Relaxed structures: Ti3Sr on amorphous SiO2

The learned potential PET-MAD made the oxide and the electrode by melting and quenching. DFT then relaxed the atoms toward forces of 0.1 eV/Å.

A periodic stack of oxide and electrode (O68Si34Sr11Ti33), relaxed in r2SCAN:
146
Lattice="10.5 0 0 0 10.5 0 0 0 26.1487" pbc="T T T"
O 4.388 2.874 0.109
O 0.55 5.429 0.056
Si 7.554 8.846 0.059
O 2.405 7.275 0.342
O 7.178 7.342 0.539
O 5.495 5.242 0.767
Si 3.521 8.349 0.812
Si 5.233 3.705 1.196
O 9.376 3.743 1.262
O 7.425 9.886 1.302
O 6.701 3.031 1.359
Si 0.253 4.605 1.412
Si 6.04 6.615 1.428
O 4.773 7.617 1.537
O 1.585 3.734 1.72
O 2.901 9.39 1.864
Si 8.152 3.063 2.095
O 2.638 1.475 2.403
O 8.586 1.536 2.37
O 4.222 3.641 2.476
Si 8.053 0.035 2.64
Si 2.701 3.062 2.675
O 0.002 5.61 2.653
O 6.752 6.241 2.844
Si 2.634 10.477 3.002
O 9.261 9.562 3.068
O 7.893 3.891 3.475
O 1.222 10.141 3.684
O 6.992 0.134 3.87
Si 7.43 5.345 4.012
Si 10.36 6.173 4.149
O 0.289 7.716 4.141
Si 10.45 9.275 4.113
O 2.345 3.394 4.223
O 3.767 10.429 4.154
O 8.786 6.041 4.628
O 4.715 7.37 4.8
O 0.923 5.443 5.138
O 6.277 5.186 5.176
O 0.075 1.777 5.281
Si 6.787 0.175 5.475
Si 2.131 4.42 5.452
Si 4.929 5.966 5.649
O 9.981 9.703 5.614
Si 3.92 0.288 5.722
O 3.567 5.117 5.796
O 5.407 0.962 5.861
O 6.553 9.104 5.966
Si 5.135 8.299 6.103
Si 9.698 0.693 6.189
O 8.078 0.855 6.231
O 2.659 1.132 6.26
Si 1.252 1.916 6.449
O 3.982 9.352 6.523
O 1.621 3.483 6.715
O 5.326 6.902 7.028
O 0.242 1.032 7.488
Sr 7.856 6.801 7.945
Sr 0.452 4.524 9.529
Sr 1.104 10.123 9.578
Sr 7.068 0.233 10.015
Sr 4.284 6.909 10.243
Ti 4.821 2.61 11.017
Ti 7.379 4.394 10.964
Ti 8.248 7.08 11.285
Ti 2.278 2.442 11.947
Ti 0.374 7.424 12.045
Ti 4.058 0.138 12.15
Ti 9.641 2.22 12.161
Ti 9.243 9.753 12.281
Ti 4.893 4.56 12.526
Ti 9.731 5.043 12.515
Ti 2.155 5.088 12.538
Ti 1.011 0.323 12.68
Ti 6.863 2.676 12.935
Ti 6.121 8.072 12.865
Ti 2.559 8.474 13.205
Ti 6.805 0.107 13.419
Ti 7.168 5.619 13.487
Ti 4.281 2.19 13.849
Ti 8.682 7.736 13.832
Ti 0.873 2.959 14.204
Ti 4.16 6.514 14.157
Ti 1.166 6.288 14.453
Ti 8.755 3.565 14.576
Ti 2.411 0.252 14.747
Ti 9.304 0.825 14.653
Ti 0.351 8.929 14.706
Ti 4.757 9.492 14.681
Ti 3.043 4.321 15.103
Ti 5.84 4.202 15.17
Ti 6.828 1.664 15.616
Ti 6.119 7.2 15.613
Ti 7.571 9.473 15.84
Ti 2.818 8.049 15.855
Sr 9.191 6.163 16.656
Sr 0.22 2.732 17.543
Sr 4.114 0.645 17.611
Si 8.278 0.682 17.592
Sr 0.448 9.334 18.407
Sr 7.056 3.458 18.776
O 9.13 4.659 18.789
O 9.73 7.212 18.851
O 2.183 0.633 19.195
Sr 7.632 8.648 19.401
Si 9.528 5.906 19.734
O 1.058 2.885 19.98
Si 1.811 1.467 20.48
O 9.642 9.325 20.59
O 0.288 5.398 20.678
O 8.306 6.292 20.822
Si 0.373 3.851 21.109
O 9.398 3.265 21.345
O 3.046 2.081 21.396
O 0.795 0.722 21.517
O 6.886 2.902 21.71
Si 9.979 10.286 21.783
O 6.397 7.598 21.921
O 3.592 7.143 22.007
O 8.69 0.788 22.067
Si 8.401 2.334 22.176
Si 7.692 6.622 22.273
O 3.681 4.532 22.389
O 1.228 3.665 22.473
Si 2.773 3.184 22.556
Si 4.968 7.74 22.699
O 7.118 5.294 22.978
Si 6.852 3.732 23.171
Si 3.533 5.944 23.167
O 4.781 9.266 23.164
O 10.192 9.55 23.227
O 8.688 7.365 23.294
O 8.194 2.939 23.698
O 4.872 6.602 23.906
O 3.097 2.552 24.004
O 5.573 3.452 24.068
Si 9.708 8.323 24.133
O 2.371 5.8 24.269
O 5.053 0.916 24.629
O 0.512 7.511 24.602
Si 4.525 2.418 24.732
Si 5.064 9.82 24.662
O 6.53 9.319 25.064
Si 1.459 6.511 25.413
O 9.004 8.829 25.512
O 3.975 9.216 25.676

A periodic stack of oxide and electrode (O68Si34Sr11Ti33), relaxed in r2SCAN:
146
Lattice="10.5 0 0 0 10.5 0 0 0 26.6962" pbc="T T T"
O 5.195 8.708 0.003
O 4.653 1.487 0.221
O 7.719 8.397 0.711
Si 9.147 7.632 0.908
O 2.59 0.311 1.246
Si 6.26 8.885 1.194
O 10.043 8.751 1.619
Si 5.272 1.325 1.704
O 9.396 6.288 1.837
O 6.095 10.432 1.772
O 5.906 2.745 2.271
O 5.982 7.803 2.336
O 0.497 0.403 2.513
O 1.501 6.043 2.524
O 3.658 4.362 2.607
Si 2.099 0.73 2.772
O 3.986 1.588 2.812
Si 10.446 5.684 2.949
Si 10.023 9.718 2.888
O 10.377 4.068 3.121
Si 4.561 3.142 3.175
Si 2.875 5.636 3.297
O 8.562 10.306 3.369
O 1.691 2.182 3.483
O 3.928 6.846 3.474
Si 5.431 7.367 3.752
O 2.637 10.086 3.846
Si 0.32 2.84 4.105
O 0.098 8.928 4.184
O 9.449 2.016 4.42
O 10.077 6.266 4.424
O 6.388 6.257 4.492
Si 8.49 0.734 4.726
O 4.807 3.414 4.731
O 5.529 8.668 4.716
O 2.431 5.274 4.794
O 6.941 1.102 5.138
Si 2.933 10.045 5.442
O 4.082 0.712 5.601
O 0.867 3.304 5.581
Si 0.005 9.354 5.739
O 9.241 10.372 5.917
Si 9.967 6.404 6.031
Si 5.629 0.944 6.148
Si 1.814 4.523 6.07
Si 6.774 6.084 6.07
O 1.434 10.076 6.163
Si 4.783 3.684 6.345
Si 5.284 8.684 6.333
O 3.618 8.772 6.316
O 8.386 5.995 6.387
O 10.239 7.949 6.533
O 5.895 4.844 6.654
O 3.213 3.997 6.841
O 0.707 5.558 6.75
O 6.153 7.4 6.903
O 5.428 2.324 6.998
O 5.915 10.05 6.962
Sr 2.447 7.998 9.03
Sr 1.784 1.549 9.47
Sr 6.5 7.117 9.598
Sr 8.037 3.009 10.413
Sr 3.74 4.54 10.818
Sr 9.521 9.293 10.777
Ti 5.149 10.303 11.189
Ti 2.531 9.868 12.042
Ti 4.134 7.846 12.308
Ti 10.46 1.503 12.467
Ti 9.163 6.074 12.464
Ti 1.315 7.236 12.513
Ti 0.517 4.201 12.691
Ti 5.596 2.18 12.752
Ti 2.702 2.01 12.864
Ti 6.904 7.83 12.856
Ti 6.29 4.987 13.038
Ti 7.346 0.217 13.076
Ti 8.38 3.224 13.755
Ti 2.909 5.492 13.779
Ti 4.716 10.184 13.773
Ti 9.462 8.336 13.978
Ti 1.097 10.247 14.308
Ti 0.753 2.379 14.704
Ti 8.102 5.985 14.737
Ti 4.305 3.519 14.798
Ti 2.69 8.018 14.794
Ti 5.308 6.686 14.909
Ti 0.532 6.032 14.967
Ti 6.898 9.201 15.243
Ti 9.209 0.446 15.34
Ti 6.39 1.458 15.293
Ti 3.25 1.125 15.528
Ti 6.685 4.232 15.785
Ti 9.52 3.673 16.188
Ti 1.936 3.825 16.324
Ti 3.337 5.762 16.381
Ti 0.161 8.707 16.44
Ti 0.957 0.874 16.937
Sr 4.103 9.228 17.729
Sr 7.756 7.077 17.847
Sr 4.392 2.986 18.315
Sr 8.243 1.337 18.45
Sr 0.746 5.884 18.598
Si 10.368 9.096 18.982
O 6.857 0.003 19.781
O 10.364 0.181 19.787
O 8.842 8.629 19.832
O 6.361 7.889 19.983
O 1.025 8.345 20.183
Si 7.421 9.188 20.416
O 4.81 5.714 20.616
O 3.784 8.172 20.634
O 2.237 6.125 20.691
Si 5.172 7.3 20.904
Si 2.215 7.757 21.046
O 0.815 2.2 21.083
O 3.027 3.672 21.22
Si 0.213 0.695 21.255
Si 3.438 5.235 21.361
Si 1.683 3.161 22.03
O 7.395 9.197 22.065
O 1.168 10.296 22.282
O 9.468 0.612 22.361
O 0.827 4.477 22.487
O 5.639 7.37 22.453
O 2.13 7.773 22.68
O 3.593 5.628 22.926
Si 6.622 8.41 23.23
O 2.099 2.393 23.389
Si 10.461 10.314 23.43
Si 2.803 6.774 23.782
O 9.743 6.056 23.875
Si 0.486 5.016 24
O 10.029 8.853 23.977
O 7.701 7.662 24.188
O 5.645 9.308 24.176
Si 9.278 7.493 24.514
O 0.301 0.864 24.636
O 1.689 5.933 24.606
Si 1.201 2.226 24.741
O 3.708 7.612 24.813
O 0.347 3.631 24.883
Si 4.492 8.958 25.267
O 3.424 10.174 25.456
O 2.222 2.014 25.968
O 9.6 7.322 26.091
Si 3.186 0.855 26.549
